Relaxed structures from a DFT study of C on S's site in free-standing monolayer GeS (puckered)

They can include metastable forms and reference structures, such as a clean host or a free molecule. Learned potentials proposed many of the starting structures, and made any amorphous part.

A slab (CGe50S49, charge -1, net moment 1 μB), relaxed in rev-vdW-DF2:
100
Lattice="18.3517 0 0 0 21.881 0 0 0 19" pbc="T T F"
Ge 3.677 21.816 8.07
Ge 7.342 21.841 8.13
Ge 11.009 21.84 8.129
Ge 14.674 21.815 8.071
Ge 0.001 4.344 8.17
Ge 3.636 4.376 8.21
Ge 7.315 4.365 8.218
Ge 11.037 4.364 8.217
Ge 14.715 4.376 8.208
Ge 0 17.492 8.198
Ge 7.343 17.476 8.229
Ge 11.009 17.476 8.229
Ge -0.001 0.001 8.313
Ge 0 8.766 8.318
Ge 3.667 8.775 8.327
Ge 7.345 8.775 8.331
Ge 11.007 8.775 8.33
Ge 14.685 8.775 8.325
Ge 0 13.143 8.328
Ge 3.671 13.141 8.329
Ge 14.681 13.142 8.329
Ge 7.334 13.155 8.341
Ge 11.017 13.156 8.341
Ge 3.657 17.521 8.253
Ge 14.695 17.521 8.254
S 1.824 20.193 8.31
S 5.537 20.168 8.328
S 12.815 20.167 8.327
S 16.529 20.193 8.313
S 5.483 2.725 8.399
S 9.176 2.74 8.396
S 12.869 2.724 8.398
S 1.844 2.757 8.431
S 16.509 2.758 8.428
S 9.175 20.208 8.384
S 1.836 7.137 8.535
S 5.511 7.148 8.536
S 9.176 7.126 8.538
S 12.841 7.148 8.535
S 16.516 7.136 8.534
S 9.176 15.817 8.493
S 1.84 15.856 8.492
S 5.489 15.867 8.51
S 12.862 15.867 8.511
S 16.512 15.855 8.492
S 1.834 11.505 8.573
S 5.504 11.502 8.58
S 9.176 11.526 8.581
S 12.847 11.502 8.579
S 16.518 11.506 8.573
C 0 0.747 10.107
S 3.656 0.408 10.405
S 14.695 0.41 10.403
S 7.33 0.518 10.481
S 11.023 0.519 10.48
S 0 4.851 10.548
S 0 18.107 10.521
S 3.67 4.881 10.58
S 7.329 4.864 10.586
S 11.023 4.864 10.585
S 14.682 4.881 10.578
S 3.643 18.138 10.587
S 7.342 18.071 10.558
S 11.01 18.072 10.558
S 14.708 18.138 10.588
Ge 1.549 1.852 10.732
Ge 16.804 1.855 10.729
Ge 5.412 2.091 10.73
Ge 9.176 2.145 10.737
Ge 12.941 2.093 10.729
S 0 9.304 10.681
S 3.668 9.302 10.69
S 7.347 9.311 10.691
S 11.005 9.311 10.69
S 14.684 9.302 10.689
S 0 13.722 10.673
S 3.664 13.721 10.675
S 7.33 13.724 10.688
S 11.022 13.723 10.688
S 14.687 13.72 10.675
Ge 1.785 19.818 10.68
Ge 5.493 19.759 10.717
Ge 12.859 19.761 10.717
Ge 16.566 19.817 10.683
Ge 9.175 19.707 10.757
Ge 1.817 6.476 10.869
Ge 5.486 6.502 10.87
Ge 9.176 6.484 10.866
Ge 12.866 6.501 10.868
Ge 16.534 6.476 10.868
Ge 1.832 10.939 10.924
Ge 5.504 10.941 10.928
Ge 12.848 10.941 10.927
Ge 16.519 10.939 10.924
Ge 9.176 10.954 10.93
Ge 1.832 15.376 10.858
Ge 5.496 15.374 10.874
Ge 9.176 15.373 10.862
Ge 12.856 15.374 10.875
Ge 16.519 15.376 10.857

A slab (CGe50S49, charge -2), relaxed in rev-vdW-DF2:
100
Lattice="18.3517 0 0 0 21.881 0 0 0 19" pbc="T T F"
Ge 3.683 21.754 8.047
Ge 14.668 21.754 8.048
Ge 7.348 21.823 8.138
Ge 11.003 21.822 8.138
Ge -0.001 0.076 8.241
Ge 0 4.297 8.186
Ge 3.585 4.335 8.217
Ge 14.766 4.335 8.215
Ge 7.299 4.37 8.24
Ge 11.054 4.369 8.239
Ge 7.35 17.427 8.237
Ge 11.001 17.426 8.237
Ge -0.001 17.55 8.203
S 1.881 20.125 8.243
S 16.47 20.125 8.245
Ge 0 8.765 8.35
Ge 3.659 17.574 8.284
Ge 14.691 17.573 8.284
S 5.577 20.137 8.325
S 12.774 20.137 8.325
S 1.829 2.712 8.371
S 5.475 2.722 8.393
S 12.878 2.722 8.392
S 16.523 2.713 8.369
S 9.176 2.76 8.399
Ge 3.648 8.774 8.364
Ge 7.331 8.775 8.378
Ge 11.022 8.775 8.379
Ge 14.704 8.774 8.364
Ge 0 13.169 8.353
Ge 3.664 13.161 8.36
Ge 7.33 13.16 8.387
Ge 11.022 13.16 8.387
Ge 14.688 13.161 8.36
S 9.176 20.198 8.396
S 5.505 15.837 8.508
S 9.175 15.758 8.51
S 12.845 15.836 8.509
S 1.84 15.899 8.491
S 16.511 15.898 8.49
S 1.828 7.14 8.555
S 5.495 7.147 8.567
S 9.176 7.133 8.572
S 12.857 7.148 8.568
S 16.524 7.139 8.554
S 1.827 11.524 8.598
S 5.488 11.51 8.609
S 9.176 11.518 8.61
S 12.863 11.51 8.61
S 16.525 11.524 8.598
C 0 0.457 10.167
S 3.664 0.363 10.388
S 14.689 0.363 10.388
S 7.331 0.527 10.481
S 11.022 0.527 10.481
S 0 18.17 10.512
S 0 4.825 10.603
S 3.645 4.853 10.606
S 7.319 4.859 10.61
S 11.034 4.858 10.609
S 14.708 4.853 10.606
S 7.357 18.033 10.563
S 10.994 18.033 10.562
S 3.659 18.144 10.602
S 14.692 18.142 10.603
Ge 1.739 19.931 10.621
Ge 16.611 19.929 10.622
Ge 5.387 2.074 10.715
Ge 9.176 2.146 10.733
Ge 12.967 2.074 10.714
S 0 9.318 10.715
S 3.654 9.314 10.726
S 7.336 9.316 10.733
S 11.016 9.317 10.733
S 14.698 9.313 10.726
S 7.323 13.709 10.732
S 11.028 13.708 10.732
S 0 13.767 10.685
S 3.65 13.754 10.697
S 14.701 13.754 10.697
Ge 5.498 19.729 10.717
Ge 12.853 19.728 10.717
Ge 1.467 1.667 10.753
Ge 16.886 1.668 10.753
Ge 1.83 15.431 10.848
Ge 16.521 15.431 10.848
Ge 9.176 19.668 10.762
Ge 1.796 6.445 10.894
Ge 16.556 6.445 10.894
Ge 5.451 6.474 10.893
Ge 9.177 6.472 10.89
Ge 12.901 6.474 10.894
Ge 1.824 10.956 10.946
Ge 16.528 10.956 10.946
Ge 5.496 15.397 10.869
Ge 9.176 15.353 10.882
Ge 12.855 15.397 10.869
Ge 5.489 10.951 10.953
Ge 9.176 10.96 10.951
Ge 12.863 10.951 10.953
